Relaxed structures: P63/mmc MoS2(0001) on Fm-3m NaI(100)

12 cells of MoS2(0001) on 5 of NaI(100), with [11-20] along [001]; the film is strained by +0.5% and −3.3% in the plane and +1.4% along its normal. The learned potential PET-MAD placed the film on the substrate, for up to three pairs of terminations. DFT then relaxed up to 6 Å on each side of the interface, with the rest of the substrate held and the rest of the film rigid, and the same atoms of each slab alone.

The interface (30 I, 48 Mo, 30 Na and 96 S atoms), relaxed in r2SCAN+rVV10:
204
Lattice="4.512 4.512 0 -13.5359 9.0239 0 0 0 56" pbc="T T F"
I -4.506 4.511 7.355
I 0.006 4.511 7.355
I -13.53 9.023 7.355
I -9.018 9.023 7.355
I -4.506 9.023 7.355
Na -2.249 2.256 7.528
Na -6.761 6.768 7.528
Na -2.249 6.768 7.528
Na -11.272 11.28 7.528
Na -6.761 11.28 7.528
I -2.253 2.257 10.63
I 2.259 2.257 10.63
Na -4.5 4.517 10.564
Na 0.012 4.517 10.564
I -6.765 6.769 10.63
I -2.253 6.769 10.63
Na -13.524 9.028 10.564
Na -9.012 9.028 10.564
Na -4.5 9.028 10.564
I -6.765 11.281 10.63
I 0 0 13.787
Na -2.256 2.256 13.787
Na 2.256 2.256 13.787
I -4.512 4.512 13.787
I 0 4.512 13.787
Na -6.768 6.768 13.787
Na -2.256 6.768 13.787
I -9.024 9.024 13.787
I -4.512 9.024 13.787
Na -6.768 11.28 13.787
Na 0 0 16.978
I -2.256 2.256 16.978
I 2.256 2.256 16.978
Na -4.512 4.512 16.978
Na 0 4.512 16.978
I -6.768 6.768 16.978
I -2.256 6.768 16.978
Na -9.024 9.024 16.978
Na -4.512 9.024 16.978
I -6.768 11.28 16.978
Na -2.252 2.261 20.171
I -4.516 4.511 20.157
I 0.004 4.516 20.156
I 4.509 4.508 20.157
Na -6.768 6.77 20.178
Na -2.261 6.766 20.172
I -9.021 9.026 20.158
I -4.512 9.027 20.158
Na -11.282 11.275 20.172
Na -6.765 11.282 20.178
Na -4.517 4.511 23.304
Na 0.005 4.517 23.3
Na 4.507 4.507 23.304
Na -9.02 9.028 23.306
Na -4.512 9.027 23.306
I -2.243 2.271 23.358
I -6.769 6.778 23.378
I -2.275 6.766 23.361
I -11.285 11.261 23.362
I -6.758 11.284 23.378
S -7.343 8.443 26.848
S 0.168 0.921 26.867
S 2.433 3.189 26.887
S -0.572 3.934 26.874
S -3.583 4.672 26.865
S -6.584 5.416 26.866
S 1.674 6.174 26.898
S -1.311 6.932 26.889
S -4.33 7.685 26.851
S -10.352 9.197 26.854
S -5.081 10.691 26.851
S -8.108 11.45 26.863
Mo 0.689 2.665 28.443
Mo -2.321 3.415 28.444
Mo -5.327 4.168 28.45
Mo -3.071 6.425 28.432
Mo -6.082 7.176 28.418
Mo -9.087 7.928 28.42
Mo -12.096 8.679 28.429
Mo -3.823 9.431 28.429
Mo -6.832 10.187 28.421
Mo -9.842 10.937 28.44
Mo 2.944 4.922 28.46
Mo -0.064 5.672 28.465
S 0.19 0.915 30.012
S 2.435 3.168 30.02
S -0.576 3.918 30.019
S -3.58 4.685 30.01
S -6.595 5.439 30.003
S 1.684 6.187 30.029
S -1.336 6.938 30.021
S -4.341 7.687 29.994
S -7.342 8.44 29.988
S -10.347 9.182 29.998
S -5.087 10.696 29.992
S -8.089 11.444 30
S 0.689 2.66 33.126
S -2.319 3.412 33.126
S -5.327 4.164 33.126
S 2.945 4.916 33.126
S -0.063 5.668 33.126
S -3.071 6.42 33.126
S -6.079 7.172 33.126
S -9.087 7.924 33.126
S -12.095 8.676 33.126
S -3.823 9.428 33.126
S -6.831 10.18 33.126
S -9.839 10.932 33.126
Mo 0.18 0.913 34.694
Mo 2.436 3.169 34.694
Mo -0.572 3.921 34.694
Mo -3.58 4.673 34.694
Mo -6.588 5.425 34.694
Mo 1.684 6.177 34.694
Mo -1.324 6.929 34.694
Mo -4.332 7.681 34.694
Mo -7.34 8.433 34.694
Mo -10.348 9.185 34.694
Mo -5.084 10.689 34.694
Mo -8.092 11.441 34.694
S 0.689 2.66 36.263
S -2.319 3.412 36.263
S -5.327 4.164 36.263
S 2.945 4.916 36.263
S -0.063 5.668 36.263
S -3.071 6.42 36.263
S -6.079 7.172 36.263
S -9.087 7.924 36.263
S -12.095 8.676 36.263
S -3.823 9.428 36.263
S -6.831 10.18 36.263
S -9.839 10.932 36.263
S 0.186 0.907 39.414
S 2.442 3.163 39.414
S -0.566 3.915 39.414
S -3.574 4.667 39.414
S -6.582 5.419 39.414
S 1.69 6.171 39.414
S -1.318 6.923 39.414
S -4.326 7.675 39.414
S -7.334 8.427 39.414
S -10.342 9.179 39.414
S -5.078 10.683 39.414
S -8.086 11.435 39.414
Mo 0.694 2.654 40.983
Mo -2.314 3.406 40.983
Mo -5.322 4.158 40.983
Mo 2.95 4.91 40.983
Mo -0.058 5.662 40.983
Mo -3.066 6.414 40.983
Mo -6.074 7.166 40.983
Mo -9.082 7.918 40.983
Mo -12.09 8.67 40.983
Mo -3.818 9.422 40.983
Mo -6.826 10.174 40.983
Mo -9.834 10.925 40.983
S 0.186 0.908 42.551
S 2.442 3.164 42.551
S -0.566 3.916 42.551
S -3.574 4.668 42.551
S -6.582 5.42 42.551
S 1.69 6.172 42.551
S -1.318 6.924 42.551
S -4.326 7.676 42.551
S -7.334 8.428 42.551
S -10.342 9.18 42.551
S -5.078 10.684 42.551
S -8.086 11.436 42.551
S 0.697 2.651 45.597
S -2.311 3.403 45.597
S -5.319 4.155 45.597
S 2.953 4.907 45.597
S -0.055 5.659 45.597
S -3.063 6.411 45.597
S -6.071 7.163 45.597
S -9.079 7.915 45.597
S -12.087 8.667 45.597
S -3.815 9.419 45.597
S -6.823 10.171 45.597
S -9.831 10.923 45.597
Mo 0.187 0.903 47.165
Mo 2.443 3.159 47.165
Mo -0.565 3.911 47.165
Mo -3.573 4.663 47.165
Mo -6.581 5.415 47.165
Mo 1.691 6.167 47.165
Mo -1.317 6.919 47.165
Mo -4.325 7.671 47.165
Mo -7.333 8.423 47.165
Mo -10.341 9.175 47.165
Mo -5.077 10.678 47.165
Mo -8.085 11.431 47.165
S 0.697 2.651 48.733
S -2.311 3.403 48.733
S -5.319 4.155 48.733
S 2.953 4.907 48.733
S -0.055 5.659 48.733
S -3.063 6.411 48.733
S -6.071 7.163 48.733
S -9.079 7.915 48.733
S -12.087 8.667 48.733
S -3.815 9.419 48.733
S -6.823 10.171 48.733
S -9.831 10.923 48.733

The strained slab of P63/mmc MoS2(0001) alone (48 Mo and 96 S atoms), relaxed in r2SCAN+rVV10:
144
Lattice="4.512 4.512 0 -13.5359 9.0239 0 0 0 35.84" pbc="T T F"
S 0.181 0.914 7.025
S 2.437 3.17 7.025
S -0.571 3.922 7.024
S -3.579 4.674 7.025
S -6.588 5.426 7.025
S 1.685 6.178 7.025
S -1.323 6.93 7.025
S -4.33 7.682 7.025
S -7.34 8.433 7.025
S -10.347 9.186 7.025
S -5.083 10.69 7.025
S -8.091 11.442 7.025
Mo 0.689 2.659 8.592
Mo -2.319 3.411 8.592
Mo -5.327 4.163 8.592
Mo 2.945 4.915 8.592
Mo -0.063 5.667 8.592
Mo -3.071 6.419 8.592
Mo -6.079 7.171 8.592
Mo -9.087 7.923 8.592
Mo -12.095 8.675 8.592
Mo -3.823 9.427 8.592
Mo -6.831 10.179 8.592
Mo -9.839 10.931 8.592
S 0.18 0.916 10.159
S 2.436 3.171 10.159
S -0.572 3.923 10.16
S -3.579 4.675 10.159
S -6.588 5.427 10.16
S 1.684 6.179 10.16
S -1.324 6.931 10.16
S -4.332 7.683 10.159
S -7.34 8.435 10.159
S -10.348 9.187 10.16
S -5.084 10.691 10.16
S -8.092 11.443 10.159
S 0.694 2.654 13.209
S -2.314 3.406 13.209
S -5.322 4.158 13.209
S 2.95 4.91 13.209
S -0.058 5.662 13.209
S -3.066 6.414 13.209
S -6.074 7.166 13.209
S -9.082 7.918 13.209
S -12.09 8.67 13.209
S -3.818 9.422 13.209
S -6.826 10.174 13.209
S -9.834 10.926 13.209
Mo 0.185 0.906 14.777
Mo 2.441 3.163 14.777
Mo -0.567 3.914 14.777
Mo -3.575 4.667 14.777
Mo -6.583 5.418 14.777
Mo 1.689 6.171 14.777
Mo -1.319 6.923 14.777
Mo -4.327 7.675 14.777
Mo -7.335 8.427 14.777
Mo -10.343 9.178 14.777
Mo -5.079 10.682 14.777
Mo -8.087 11.434 14.777
S 0.694 2.654 16.345
S -2.314 3.405 16.345
S -5.322 4.157 16.345
S 2.95 4.909 16.345
S -0.058 5.661 16.345
S -3.066 6.413 16.345
S -6.074 7.165 16.345
S -9.082 7.917 16.345
S -12.09 8.669 16.345
S -3.818 9.421 16.345
S -6.826 10.173 16.345
S -9.834 10.925 16.345
S 0.191 0.901 19.497
S 2.447 3.157 19.497
S -0.561 3.909 19.497
S -3.569 4.661 19.497
S -6.577 5.413 19.497
S 1.695 6.165 19.497
S -1.313 6.917 19.497
S -4.321 7.669 19.497
S -7.329 8.421 19.497
S -10.337 9.173 19.497
S -5.073 10.677 19.497
S -8.081 11.429 19.497
Mo 0.699 2.647 21.066
Mo -2.309 3.399 21.066
Mo -5.317 4.151 21.066
Mo 2.955 4.903 21.066
Mo -0.053 5.655 21.066
Mo -3.061 6.407 21.066
Mo -6.069 7.159 21.066
Mo -9.077 7.911 21.066
Mo -12.085 8.663 21.066
Mo -3.813 9.415 21.066
Mo -6.821 10.167 21.066
Mo -9.829 10.919 21.066
S 0.191 0.902 22.634
S 2.447 3.158 22.634
S -0.561 3.91 22.634
S -3.569 4.662 22.634
S -6.577 5.414 22.634
S 1.695 6.166 22.634
S -1.313 6.918 22.634
S -4.321 7.67 22.634
S -7.329 8.422 22.634
S -10.337 9.174 22.634
S -5.073 10.678 22.634
S -8.081 11.43 22.634
S 0.702 2.645 25.68
S -2.306 3.397 25.68
S -5.314 4.149 25.68
S 2.958 4.901 25.68
S -0.05 5.652 25.68
S -3.058 6.404 25.68
S -6.066 7.157 25.68
S -9.074 7.909 25.68
S -12.082 8.661 25.68
S -3.81 9.412 25.68
S -6.818 10.165 25.68
S -9.826 10.916 25.68
Mo 0.192 0.896 27.248
Mo 2.448 3.152 27.248
Mo -0.56 3.904 27.248
Mo -3.568 4.656 27.248
Mo -6.576 5.408 27.248
Mo 1.696 6.16 27.248
Mo -1.312 6.912 27.248
Mo -4.32 7.664 27.248
Mo -7.328 8.416 27.248
Mo -10.336 9.168 27.248
Mo -5.072 10.672 27.248
Mo -8.08 11.424 27.248
S 0.702 2.645 28.816
S -2.306 3.397 28.816
S -5.314 4.149 28.816
S 2.958 4.901 28.816
S -0.05 5.653 28.816
S -3.058 6.404 28.816
S -6.066 7.157 28.816
S -9.074 7.909 28.816
S -12.082 8.661 28.816
S -3.81 9.412 28.816
S -6.818 10.165 28.816
S -9.826 10.916 28.816
